Relaxed structures: amorphous SiO2/HfO2 with an oxide layer of 75% Ge and 25% Tc

Each slab has the added oxide between SiO2 below and HfO2 above. Learned potentials melted, quenched and relaxed it. DFT then relaxed only its middle, for up to 12 steps.

A slab (Ge6Hf24O115Si24Tc2), relaxed in r2SCAN:
171
Lattice="10.5 0 0 0 10.5 0 0 0 30" pbc="T T F"
O 2.104 0.169 5.448
O 1.002 2.716 5.385
O 2.278 7.878 5.407
O 9.487 4.816 5.502
O 1.642 5.239 5.514
O 3.65 2.209 5.65
O 10.461 9.365 5.709
Si 0.465 4.179 5.927
Si 2.14 1.703 6
Si 1.547 9.244 5.989
O 4.192 6.049 6.092
Si 2.596 6.413 6.112
O 9.032 7.354 6.093
O 7.857 9.764 6.056
O 5.622 3.816 6.249
O 6.905 5.936 6.15
O 6.033 1.217 6.422
Si 8.516 5.862 6.363
Si 9.152 8.893 6.521
Si 4.952 2.414 6.598
Si 5.515 5.344 6.765
Si 6.982 0.121 7.124
O 0.287 3.91 7.517
O 2.01 1.713 7.636
O 1.738 9.137 7.592
O 2.138 6.531 7.667
O 8.753 5.523 7.927
O 6.092 9.52 7.954
O 8.085 0.843 8.107
O 4.447 2.524 8.148
O 9.304 9.105 8.156
O 5.449 5.414 8.401
O 3.814 0.083 8.516
Si 2.284 7.912 8.489
Si 9.769 4.477 8.617
Si 3.244 1.565 8.678
O 3.886 8.082 8.738
Si 4.805 9.402 8.925
O 8.892 3.154 9.017
Si 8.777 10.27 9.203
O 6.749 7.39 9.602
Si 6.276 5.842 9.737
O 10.191 5.165 10.023
O 1.651 7.784 9.974
O 9.603 0.873 10.101
O 2.81 2.102 10.13
Si 8.733 2.257 10.354
O 7.541 5.056 10.404
O 5.355 9.494 10.425
O 7.985 9.461 10.4
Si 6.673 8.573 10.721
O 7.217 1.763 10.76
O 5.12 5.762 10.836
Si 8.997 4.898 11.134
O 9.168 3.312 11.535
Si 2.055 7.845 11.553
Si 3.241 2.406 11.659
O 4.78 1.897 11.821
O 3.538 7.351 11.941
O 1.993 9.424 11.923
Si 6.324 1.486 12.092
Si 4.999 6.696 12.144
O 6.248 7.807 12.135
O 3.139 3.958 12.165
O 9.13 5.934 12.36
O 1.036 6.935 12.406
O 2.144 1.651 12.589
O 6.41 10.495 12.703
Ge 2.058 0.041 13.241
O 6.936 2.464 13.277
Si 10.281 6.546 13.349
O 5.152 5.63 13.36
Ge 3.82 4.537 13.68
O 3.678 0.12 14.03
O 9.538 2.816 14.264
O 0.121 5.245 14.324
O 9.884 7.77 14.293
O 4.53 8.027 14.395
Hf 5.704 9.61 14.365
O 0.801 10.281 14.361
O 4.432 3.152 14.529
Tc 8.047 2.224 14.734
O 2.853 5.546 14.731
Ge 4.075 1.56 15.077
O 8.309 0.607 15.158
Ge 3.53 7.051 15.433
O 5.577 0.815 15.481
O 7.028 8.748 15.52
O 2.116 8.013 15.676
Hf 0.384 8.857 15.685
O 2.616 1.725 16.009
O 7.502 3.139 16.034
Ge 0.025 5.097 16.022
O 10.199 3.674 16.838
O 0.056 6.597 16.846
O 4.362 6.576 16.869
Ge 7.646 8.749 17.107
O 9.369 9.07 17.119
O 1.049 10.318 17.188
O 4.827 9.603 17.342
Si 2.084 1.022 17.355
O 7.168 7.356 18.075
O 3.363 0.759 18.35
O 1.412 2.022 18.441
Hf 5.385 6.433 18.529
O 7.143 9.814 18.456
O 9.371 1.266 18.723
O 6.223 4.715 18.655
O 1.321 4.816 18.716
O 1.501 8.251 18.815
O 5.829 1.263 18.877
Hf 10.271 3.232 18.943
Tc 5.015 10.221 18.911
Hf 0.19 6.567 18.95
Hf 10.227 9.91 19.091
O 9.253 5.154 19.208
O 9.374 7.991 19.55
O 4.976 8.347 19.475
O 3.721 6.296 19.84
Hf 7.704 1.307 20.137
Hf 2.501 1.469 20.211
O 3.624 3.067 20.186
Hf 7.467 4.611 20.182
Hf 2.833 8.153 20.241
Hf 7.477 8.444 20.155
O 8.812 3.018 20.324
Hf 2.551 4.683 20.274
O 3.704 10.147 20.35
O 8.788 10.113 20.547
O 1.095 10.284 20.542
O 6.634 6.561 20.603
O 6.419 2.97 20.748
O 1.047 3.067 20.678
O 1.278 6.555 20.725
O 6.275 10.124 20.675
O 2.3 1.327 22.32
O 7.547 1.323 22.308
O 2.303 4.824 22.327
O 7.55 4.829 22.311
O 2.3 8.319 22.32
O 7.548 8.321 22.315
O 5.02 1.315 22.508
O 10.275 1.325 22.51
O 5.025 4.818 22.517
O 10.276 4.822 22.514
O 5.024 8.316 22.514
O 10.275 8.323 22.508
Hf 0.893 3.073 22.808
Hf 6.136 3.067 22.792
Hf 0.894 6.572 22.805
Hf 6.142 6.568 22.802
Hf 0.891 10.072 22.8
Hf 6.137 10.068 22.797
Hf 3.556 1.314 23.905
Hf 8.803 1.322 23.894
Hf 3.559 4.815 23.91
Hf 8.803 4.822 23.897
Hf 3.556 8.314 23.905
Hf 8.806 8.322 23.897
O 2.264 3.067 24.283
O 4.707 3.062 24.327
O 7.511 3.074 24.259
O 9.951 3.071 24.329
O 2.264 6.574 24.282
O 4.707 6.564 24.332
O 7.513 6.573 24.276
O 9.953 6.574 24.323
O 2.264 10.071 24.271
O 4.707 10.064 24.33
O 7.512 10.078 24.266
O 9.953 10.072 24.323

A slab (Ge6Hf24O115Si24Tc2), relaxed in r2SCAN:
171
Lattice="10.5 0 0 0 10.5 0 0 0 30" pbc="T T F"
O 3.56 4.599 5.205
O 1.228 3.155 5.408
O 5.62 2.829 5.532
O 6.222 5.467 5.459
O 1.014 5.761 5.558
O 0.452 0.403 5.803
O 6.392 0.08 5.916
Si 5.069 4.354 5.852
Si 2.032 4.522 5.857
O 8.871 6.285 5.873
O 6.923 8.059 5.981
O 0.21 8.219 6.063
Si 7.275 6.494 6.214
Si 0.953 1.858 6.369
Si 10.4 6.647 6.359
Si 6.131 1.59 6.483
Si 10.399 9.663 6.735
Si 7.186 9.444 6.795
O 8.786 9.761 6.906
O 2.431 1.623 6.979
O 7.603 1.926 7.043
O 10.278 2.245 7.423
O 4.848 4.446 7.458
O 2.263 4.556 7.469
O 5.017 1.381 7.637
O 8.531 4.134 7.798
O 7.056 6.276 7.806
Si 8.781 2.547 7.93
O 0.083 6.417 7.969
Si 3.51 1.493 8.171
O 0.661 9.747 8.181
O 6.623 9.384 8.33
Si 3.548 4.322 8.428
Si 7.683 5.137 8.737
O 3.064 0.186 8.98
O 3.448 2.837 9.075
Si 1.561 10.264 9.431
O 8.608 2.096 9.457
Si 10.321 6.052 9.513
O 6.576 4.415 9.645
O 3.637 5.37 9.632
O 8.758 5.752 9.749
Si 6.561 9.367 9.955
O 0.824 1.031 10.127
O 0.65 4.757 10.053
O 7.46 8.119 10.523
O 5.063 9.046 10.531
O 7.016 0.317 10.565
O 0.073 7.253 10.566
O 1.825 9.164 10.579
Si 8.008 1.573 10.865
Si 3.811 5.279 11.243
Si 6.559 4.29 11.267
O 7.277 2.858 11.603
Si 0.949 4.425 11.63
O 9.26 1.047 11.745
Si 0.358 1.329 11.669
O 5.002 4.273 11.692
O 4.04 6.803 11.684
O 2.505 4.676 11.942
O 7.151 5.676 11.898
Si 7.388 7.3 11.947
Si 4.658 8.274 11.911
O 0.624 2.894 11.969
Si 10.363 7.115 12.18
Si 1.881 9.311 12.195
O 0.137 5.533 12.535
O 1.238 0.275 12.577
O 8.848 7.498 12.64
O 3.455 9.123 12.648
O 6.087 7.994 12.702
O 0.957 8.125 12.839
O 6.676 0.492 14.173
O 9.794 2.231 14.406
O 6.038 3.023 14.814
O 2.663 5.875 14.836
O 4.2 1.01 15.013
Tc 5.914 1.437 15.323
O 0.144 6.661 15.421
Ge 8.86 2.644 15.686
O 8.196 4.219 16.037
Tc 1.437 5.754 15.952
O 0.973 4.028 16.175
O 7.739 7.663 16.196
O 5.11 9.316 16.341
O 7.631 1.414 16.382
O 2.123 9.276 16.706
Hf 3.614 0.117 16.762
O 2.202 1.594 17.018
Ge 6.434 8.449 17.006
Hf 7.722 5.783 17.102
O 9.751 9.794 17.237
O 5.268 1.365 17.25
O 9.771 2.176 17.316
Ge 0.957 2.7 17.384
O 2.013 6.316 17.487
O 5.86 6.836 17.583
Ge 0.834 9.521 17.779
O 9.368 6.162 18.045
Hf 8.57 0.596 18.156
O 6.995 9.707 18.325
O 6.989 4.786 18.805
O 1.046 3.366 18.965
O 3.7 10.415 18.983
O 0.915 0.428 19.091
O 0.882 8.312 19.072
O 7.395 1.943 19.209
O 3.934 5.167 19.195
Hf 5.517 1.19 19.307
O 3.976 7.685 19.305
O 3.749 2.3 19.392
Hf 5.631 6.293 19.558
Hf 2.324 6.437 19.607
O 7.586 7.305 19.57
Ge 9.237 6.475 19.779
Ge 2.407 1.161 19.866
O 0.427 5.915 19.985
O 9.07 10.147 20.102
Hf 7.422 3.599 20.558
Hf 7.452 8.984 20.643
O 5.766 10.186 20.646
Hf 3.95 3.857 20.741
Hf 3.978 9.047 20.705
Hf 0.359 3.985 20.766
O 8.886 5.027 20.752
Hf 0.457 9.331 20.761
O 5.741 4.889 21.033
O 5.667 2.39 21.067
O 2.296 4.966 21.088
O 9.407 7.816 21.123
O 2.305 10.32 21.096
O 2.03 2.405 21.159
O 9.264 2.627 21.159
O 5.681 7.724 21.18
O 2.202 7.801 21.19
O 0.459 3.631 22.821
O 3.962 3.635 22.818
O 7.453 3.638 22.823
O 0.475 8.88 22.814
O 3.969 8.884 22.814
O 7.461 8.885 22.821
O 0.464 1.105 23.01
O 3.968 1.108 23.009
O 7.466 1.107 23.013
O 0.468 6.353 23.014
O 3.968 6.356 23.017
O 7.468 6.359 23.024
Hf 2.216 2.222 23.299
Hf 5.716 2.227 23.302
Hf 9.215 2.221 23.304
Hf 2.219 7.471 23.301
Hf 5.716 7.475 23.306
Hf 9.22 7.469 23.304
Hf 0.466 4.885 24.407
Hf 3.964 4.885 24.407
Hf 7.463 4.886 24.411
Hf 0.47 10.133 24.399
Hf 3.969 10.136 24.399
Hf 7.467 10.138 24.404
O 2.217 0.784 24.824
O 5.719 0.787 24.827
O 9.218 0.78 24.83
O 2.215 3.591 24.774
O 5.709 3.593 24.779
O 9.21 3.589 24.777
O 2.214 6.035 24.832
O 5.714 6.036 24.836
O 9.22 6.031 24.836
O 2.223 8.842 24.772
O 5.713 8.844 24.779
O 9.225 8.839 24.771

A slab (Ge6Hf24O115Si24Tc2), relaxed in r2SCAN:
171
Lattice="10.5 0 0 0 10.5 0 0 0 30" pbc="T T F"
O 8.038 7.598 5.265
O 9.515 9.741 5.287
O 1.297 8.131 5.35
O 1.598 0.231 5.514
O 1.614 5.299 5.467
O 8.597 4.931 5.65
O 6.602 9.758 5.744
O 2.584 2.646 5.764
Si 0.568 9.525 5.848
Si 8.099 9.102 5.894
O 4.185 0.449 6.225
Si 8.619 6.443 6.229
Si 1.216 6.733 6.191
Si 2.69 1.112 6.347
O 0.085 3.268 6.262
Si 1.607 3.85 6.272
O 10.165 6.702 6.63
Si 9.147 3.828 6.726
O 7.977 2.748 6.892
Si 5.559 10.349 6.883
O 2.138 6.81 7.526
O 8.351 9.051 7.506
O 0.426 9.484 7.474
O 6.371 1.012 7.63
O 7.773 6.522 7.601
O 2.039 4.202 7.79
O 2.243 1.185 7.917
O 9.152 0.88 8.092
Si 7.746 1.691 8.087
O 5.19 9.317 8.115
O 9.245 4.48 8.234
Si 9.56 9.828 8.262
Si 2.451 5.575 8.539
O 4.321 2.903 8.736
Si 8.066 5.465 8.782
O 4.051 5.562 8.784
O 6.657 4.666 8.861
Si 3.179 1.759 9.136
Si 5.065 4.327 9.248
O 7.524 2.215 9.607
O 3.919 0.446 9.729
Si 5.061 9.812 9.654
O 9.845 9.61 9.829
O 1.637 5.619 9.908
O 6.36 0.001 10.322
O 2.142 2.196 10.319
O 8.441 6.036 10.252
O 4.78 8.444 10.418
Si 7.146 1.293 10.892
O 4.976 4.102 10.854
Si 1.516 6.347 11.341
O 0.103 7.127 11.295
Si 9.196 9.728 11.316
O 8.257 8.414 11.376
Si 8.993 6.971 11.462
O 8.471 0.649 11.551
O 2.811 7.269 11.554
Si 4.333 7.784 11.798
Si 2.291 1.741 11.876
O 6.383 2.203 11.986
Si 5.015 3.079 12.105
O 2.028 0.176 12.194
O 3.833 2.001 12.234
O 5.343 6.547 12.168
O 1.52 5.256 12.527
O 10.222 9.598 12.548
O 1.236 2.529 12.82
O 8.737 6.523 12.993
O 4.391 8.87 12.995
O 9.406 4.105 13.215
Si 1.142 9.811 13.238
Ge 0.652 4.048 13.402
O 4.774 3.977 13.425
Ge 5.318 5.611 13.657
O 1.825 8.499 13.827
Si 8.526 5.266 13.985
O 6.934 5.179 14.184
O 0.93 0.255 14.6
O 4.24 6.497 14.697
Hf 3.622 8.368 14.712
O 9.743 2.232 15.037
O 1.121 4.306 15.085
O 5.695 8.849 15.438
O 9.091 5.324 15.523
O 8.441 8.418 15.536
Tc 0.419 1.379 15.892
O 2.88 9.55 16.178
Ge 10.428 4.581 16.383
Tc 7.006 8.199 16.362
O 1.94 2.103 16.464
O 6.777 6.525 16.728
O 4.794 4.777 16.875
O 10.161 0.427 17.047
O 10.246 3.077 17.358
Hf 3.421 3.548 17.433
O 0.634 5.701 17.476
O 4.476 1.991 17.654
Ge 2.815 9.076 17.826
O 4.251 8.057 17.938
O 7.096 8.966 17.901
O 1.143 8.618 18.222
Hf 6.058 5.298 18.373
O 6.891 3.447 18.882
O 1.969 3.731 19.003
O 3.526 10.219 19.05
O 8.07 5.625 19.106
Hf 0.285 2.41 19.312
O 4.471 4.103 19.259
O 6.275 0.289 19.4
O 0.98 0.467 19.385
Hf 5.429 2.115 19.38
Hf 5.316 8.94 19.427
Hf 0.689 5.846 19.466
O 6.04 7.039 19.48
O 2.43 6.858 19.656
Ge 0.285 9.096 19.704
O 9.159 9.671 19.869
O 10.017 4.192 20.047
O 9.036 1.888 20.143
O 9.988 7.35 20.066
Hf 8.089 3.812 20.507
Hf 7.857 7.083 20.525
Hf 7.832 0.322 20.717
Hf 2.533 0.403 20.713
O 3.938 1.954 20.728
Hf 3.047 3.919 20.824
O 4.121 8.62 21.024
Ge 3.368 7.034 21.113
O 6.876 8.919 21.099
O 6.744 2.124 21.182
O 1.45 2.154 21.156
O 1.358 9.158 21.151
O 1.498 5.24 21.278
O 7.069 5.415 21.311
O 4.184 5.535 21.385
O 2.692 0.224 22.839
O 7.943 0.224 22.843
O 2.69 3.724 22.841
O 7.942 3.724 22.845
O 2.692 7.224 22.838
O 7.944 7.223 22.844
O 0.164 0.224 23.032
O 5.414 0.224 23.036
O 0.162 3.725 23.036
O 5.412 3.722 23.035
O 0.163 7.224 23.035
O 5.416 7.223 23.035
Hf 1.278 1.975 23.323
Hf 6.53 1.974 23.328
Hf 1.278 5.475 23.322
Hf 6.529 5.472 23.326
Hf 1.28 8.974 23.32
Hf 6.53 8.973 23.325
Hf 3.942 0.222 24.425
Hf 9.195 0.222 24.426
Hf 3.941 3.721 24.426
Hf 9.192 3.723 24.429
Hf 3.943 7.222 24.422
Hf 9.193 7.223 24.428
O 2.647 1.975 24.797
O 7.899 1.976 24.803
O 10.34 1.972 24.849
O 2.646 5.478 24.796
O 5.087 5.471 24.848
O 7.897 5.475 24.802
O 2.648 8.977 24.795
O 5.089 8.972 24.848
O 7.898 8.976 24.801
O 10.341 8.974 24.848
O 5.089 1.973 24.852
O 10.34 5.474 24.85

A slab (Ge6Hf24O115Si24Tc2), relaxed in r2SCAN:
171
Lattice="10.5 0 0 0 10.5 0 0 0 30" pbc="T T F"
O 3.55 8.438 5.294
O 6.117 7.909 5.355
O 8.722 7.001 5.526
O 0.806 8.001 5.488
O 2.307 5.9 5.735
Si 2.321 7.546 5.916
O 5.354 0.035 5.953
O 6.654 5.325 5.996
Si 4.986 8.916 5.98
Si 7.18 6.887 6.086
O 6.625 2.439 6.357
Si 10.06 7.42 6.392
O 7.717 10.283 6.822
Si 6.469 0.862 6.878
O 0.992 3.598 6.929
Si 6.401 3.985 6.939
Si 1.484 5.181 6.983
O 0.138 6.085 7.153
O 9.618 8.591 7.444
O 4.889 4.062 7.508
O 2.421 7.739 7.531
O 7.299 7.582 7.572
O 4.834 8.659 7.587
Si 8.091 9.01 7.809
O 7.447 4.266 8.138
O 2.571 5.163 8.209
Si 1.266 2.675 8.264
O 0.709 1.144 8.376
Si 3.432 8.661 8.381
O 2.777 10.134 8.373
O 6.251 1.048 8.503
O 2.889 2.609 8.455
Si 3.678 4.028 8.575
Si 1.615 0.206 9.299
O 7.891 9.506 9.299
O 0.295 3.217 9.445
Si 7.226 0.428 9.718
O 3.607 8.033 9.82
O 8.481 1.437 9.946
Si 7.562 4.645 9.851
O 0.662 9.591 9.93
O 4.101 4.448 10.034
O 7.954 6.183 10.287
O 2.296 1.123 10.427
Si 9.614 2.565 10.381
O 8.761 3.882 10.568
O 6.355 4.149 10.88
O 6.367 10.391 11.016
O 9.979 7.771 11.229
Si 4.836 3.899 11.366
Si 3.326 7.856 11.388
Si 0.522 8.978 11.423
O 4.384 2.322 11.536
Si 2.765 2.095 11.611
O 2.096 3.599 11.627
O 2.788 6.359 11.623
Si 8.618 6.952 11.595
O 10.292 2.058 11.746
O 2.06 8.72 11.896
O 7.435 8.029 11.983
O 4.755 8.372 12.004
Si 6.218 9.087 12.02
Si 2.512 4.976 12.419
O 10.468 10.087 12.462
O 4.144 4.615 12.683
Si 0.473 1.084 12.827
O 2.126 1.268 12.847
O 9.137 5.988 12.822
O 8.016 1.565 13.351
O 1.26 5.254 13.445
O 6.31 9.8 13.516
Si 10.318 5.932 13.999
O 5.559 6.734 14.206
Tc 6.8 0.881 14.265
O 5.528 1.961 14.291
O 0.166 7.491 14.32
O 0.206 1.48 14.355
O 4.206 8.93 14.986
O 1.713 9.762 15.069
O 9.772 5.148 15.313
Ge 1.522 0.972 15.406
O 2.889 2.044 15.538
Tc 4.719 7.422 15.476
Ge 0.382 8.687 15.589
O 3.222 6.416 15.836
O 7.339 0.566 15.864
O 9.492 9.664 15.919
O 9.207 2.515 16.121
Ge 8.863 4.154 16.497
O 7.148 4.538 16.536
O 5.807 7.642 16.788
Ge 3.879 2.442 16.941
O 4.172 4.196 16.946
O 0.791 1.048 16.994
O 5.196 1.36 17.03
O 0.844 7.892 17.042
Hf 9.191 0.794 17.1
Ge 2.835 5.327 17.231
O 1.465 4.328 17.609
O 8.967 4.293 18.318
O 8.011 1.854 18.413
O 3.049 2.221 18.51
Hf 6.727 4.696 18.487
O 2.86 6.527 18.524
O 7.59 9.702 18.591
O 7.821 6.562 18.666
O 5.083 9.619 18.679
Hf 6.18 0.926 18.752
O 5.351 6.11 18.806
O 2.328 9.673 18.808
O 10.082 0.13 19.018
Hf 1.429 0.989 18.965
Hf 1.235 7.886 18.966
Hf 6.317 7.973 18.993
O 5.697 2.972 19.057
O 0.339 6.076 19.156
O 0.275 2.628 19.372
Ge 0.847 4.371 19.394
Hf 8.819 2.867 20.125
O 10.081 8.152 20.144
Hf 9.069 6.247 20.206
Hf 8.76 9.707 20.24
Hf 4.056 2.817 20.342
Hf 3.918 6.197 20.324
Hf 3.789 9.676 20.258
O 4.945 0.937 20.424
O 2.352 4.399 20.409
O 7.599 4.486 20.497
O 4.948 7.954 20.54
O 2.36 0.981 20.748
O 7.803 1.028 20.735
O 10.087 4.47 20.749
O 2.408 7.904 20.711
O 7.57 8.033 20.708
O 4.817 4.542 20.868
O 3.493 2.744 22.365
O 8.742 2.742 22.364
O 3.494 6.233 22.364
O 8.743 6.238 22.363
O 3.497 9.734 22.359
O 8.749 9.736 22.363
O 0.963 2.737 22.554
O 6.214 2.739 22.558
O 0.965 6.236 22.555
O 6.215 6.236 22.56
O 0.969 9.737 22.562
O 6.22 9.735 22.552
Hf 2.08 0.988 22.844
Hf 7.332 0.988 22.84
Hf 2.084 4.488 22.846
Hf 7.333 4.487 22.846
Hf 2.084 7.986 22.842
Hf 7.335 7.986 22.845
Hf 9.995 2.737 23.948
Hf 9.997 6.236 23.949
Hf 4.748 9.734 23.943
Hf 4.746 2.737 23.95
Hf 4.746 6.235 23.951
Hf 9.996 9.736 23.951
O 3.449 0.989 24.315
O 8.697 0.991 24.316
O 3.45 4.494 24.324
O 8.701 4.494 24.321
O 3.453 7.987 24.314
O 8.703 7.989 24.321
O 0.64 0.988 24.373
O 5.89 0.984 24.365
O 0.644 4.484 24.372
O 5.894 4.483 24.375
O 0.645 7.984 24.371
O 5.895 7.988 24.372

A slab (Ge6Hf24O115Si24Tc2), relaxed in r2SCAN:
171
Lattice="10.5 0 0 0 10.5 0 0 0 30" pbc="T T F"
O 10.174 3.996 5.27
O 0.719 6.55 5.338
O 10.313 9.225 5.43
O 7.575 3.194 5.572
O 2.319 4.42 5.648
O 6.128 1.006 5.747
O 9.475 1.37 5.661
O 4.923 3.544 5.922
Si 0.816 5 5.902
Si 9.132 2.937 5.978
Si 0.765 8.012 6.041
O 2.261 8.677 6.101
Si 6.217 2.586 6.249
O 4.152 6.164 6.19
Si 10.264 0.127 6.314
O 5.412 8.695 6.324
Si 3.755 4.588 6.421
O 3.888 0.28 6.501
O 1.303 0.606 6.53
Si 5.433 10.312 6.642
Si 2.505 10.096 6.903
Si 4.936 7.294 7.067
O 0.504 5.069 7.5
O 6.242 6.45 7.514
O 9.269 3.171 7.582
O 0.287 7.834 7.585
O 9.679 10.195 7.777
O 6.409 2.52 7.874
O 8.171 8.088 7.935
O 3.454 4.271 7.985
O 6.099 10.469 8.125
Si 9.619 8.668 8.335
Si 9.75 4.507 8.367
O 4.032 7.667 8.371
O 8.523 5.543 8.493
Si 7.463 6.754 8.507
O 2.544 9.824 8.495
Si 6.594 1.3 8.935
O 0.407 1.364 8.89
O 8.182 1.089 9.298
Si 3.396 8.782 9.436
Si 9.641 0.478 9.472
Si 3.154 4.154 9.576
O 10.226 3.879 9.788
O 2.145 2.917 9.948
O 9.731 9.356 9.851
Si 0.595 2.508 10.043
O 6.873 6.964 9.965
O 2.47 5.489 10.195
O 5.856 1.528 10.306
O 4.62 9.417 10.291
O 4.505 3.899 10.393
O 2.316 8.32 10.542
O 10.128 1.496 11.074
O 0.044 6.213 11.081
Si 1.55 5.81 11.491
Si 6.622 6.848 11.57
Si 6.247 1.542 11.898
Si 4.938 4.236 11.935
O 5.467 5.761 11.89
Si 5.014 9.367 11.895
O 7.796 1.131 12.066
O 6.239 8.332 12.058
O 7.95 6.298 12.245
Si 2.271 8.443 12.221
O 5.992 3.079 12.347
O 1.169 4.412 12.381
O 5.362 0.33 12.477
Si 9.197 1.792 12.523
Hf 9.542 5.264 12.518
O 2.117 1.742 12.596
O 9.038 3.393 12.61
O 2.072 6.866 12.586
O 3.755 8.818 12.7
O 1.229 9.491 12.805
O 3.727 4.223 12.996
Ge 2.293 3.308 13.336
O 9.895 1.1 13.753
Hf 1.336 0.57 14.12
O 9.912 5.912 14.368
O 6.702 1.617 14.671
O 7.17 9.4 14.728
O 1.797 2.753 14.919
O 7.229 5.954 15.181
O 2.776 10.286 15.196
Tc 6.925 0.273 15.689
O 2.02 5.264 15.738
Tc 8.798 5.889 15.762
O 1.625 7.913 16.166
O 0.51 0.081 16.43
O 4.083 3.379 16.51
Ge 2.357 3.675 16.545
O 9.039 4.411 16.601
Ge 1.992 9.588 16.607
O 5.517 0.042 16.702
O 8.326 0.537 16.657
O 9.124 7.261 16.708
Ge 2.061 6.433 17.046
O 0.965 3.077 17.482
O 3.034 9.863 18.011
O 2.828 4.815 18.13
O 5.28 5.792 18.106
O 0.607 5.928 18.106
Hf 9.88 0.26 18.262
O 6.032 2.152 18.4
Hf 4.733 3.828 18.439
O 2.972 7.277 18.356
O 8.598 9.082 18.448
O 9.015 2.208 18.517
O 3.509 2.067 18.623
Hf 10.001 3.974 18.625
O 0.641 9.064 18.57
Hf 4.789 0.467 18.684
O 8.662 5.679 18.87
Hf 9.925 7.469 18.933
O 5.498 8.858 18.862
Ge 4.969 7.183 19.077
O 0.854 0.863 19.531
Hf 2.278 8.974 19.799
Hf 7.483 2.116 19.902
O 6.386 4.059 19.917
Hf 2.209 5.616 19.935
Hf 2.152 2.2 20.008
Hf 7.341 9.111 20.024
O 6.262 0.388 20.115
O 0.969 3.955 20.057
O 6.491 6.975 20.125
Ge 7.47 5.42 20.199
O 8.742 0.332 20.328
O 1.062 7.302 20.284
O 3.466 0.214 20.401
O 3.625 4.013 20.381
O 8.794 3.847 20.471
O 3.765 7.331 20.465
O 8.856 7.596 20.55
O 2.435 2.121 22.072
O 7.686 2.123 22.076
O 2.427 5.607 22.075
O 7.676 5.607 22.076
O 2.434 9.11 22.074
O 7.686 9.11 22.075
O 4.96 2.116 22.269
O 10.209 2.112 22.267
O 4.952 5.615 22.276
O 10.203 5.609 22.271
O 4.956 9.112 22.27
O 10.21 9.107 22.263
Hf 3.845 0.365 22.558
Hf 9.096 0.359 22.557
Hf 3.839 3.863 22.561
Hf 9.086 3.859 22.562
Hf 3.839 7.362 22.562
Hf 9.091 7.358 22.559
Hf 1.177 2.112 23.654
Hf 6.428 2.115 23.659
Hf 1.172 5.607 23.658
Hf 6.423 5.612 23.662
Hf 1.176 9.107 23.654
Hf 6.426 9.112 23.656
O 2.467 0.364 24.023
O 7.719 0.364 24.023
O 2.463 3.861 24.032
O 7.713 3.863 24.038
O 2.464 7.36 24.029
O 7.716 7.36 24.027
O 0.028 0.357 24.081
O 5.279 0.363 24.084
O 0.022 3.859 24.088
O 5.272 3.863 24.091
O 0.025 7.36 24.087
O 5.275 7.367 24.092
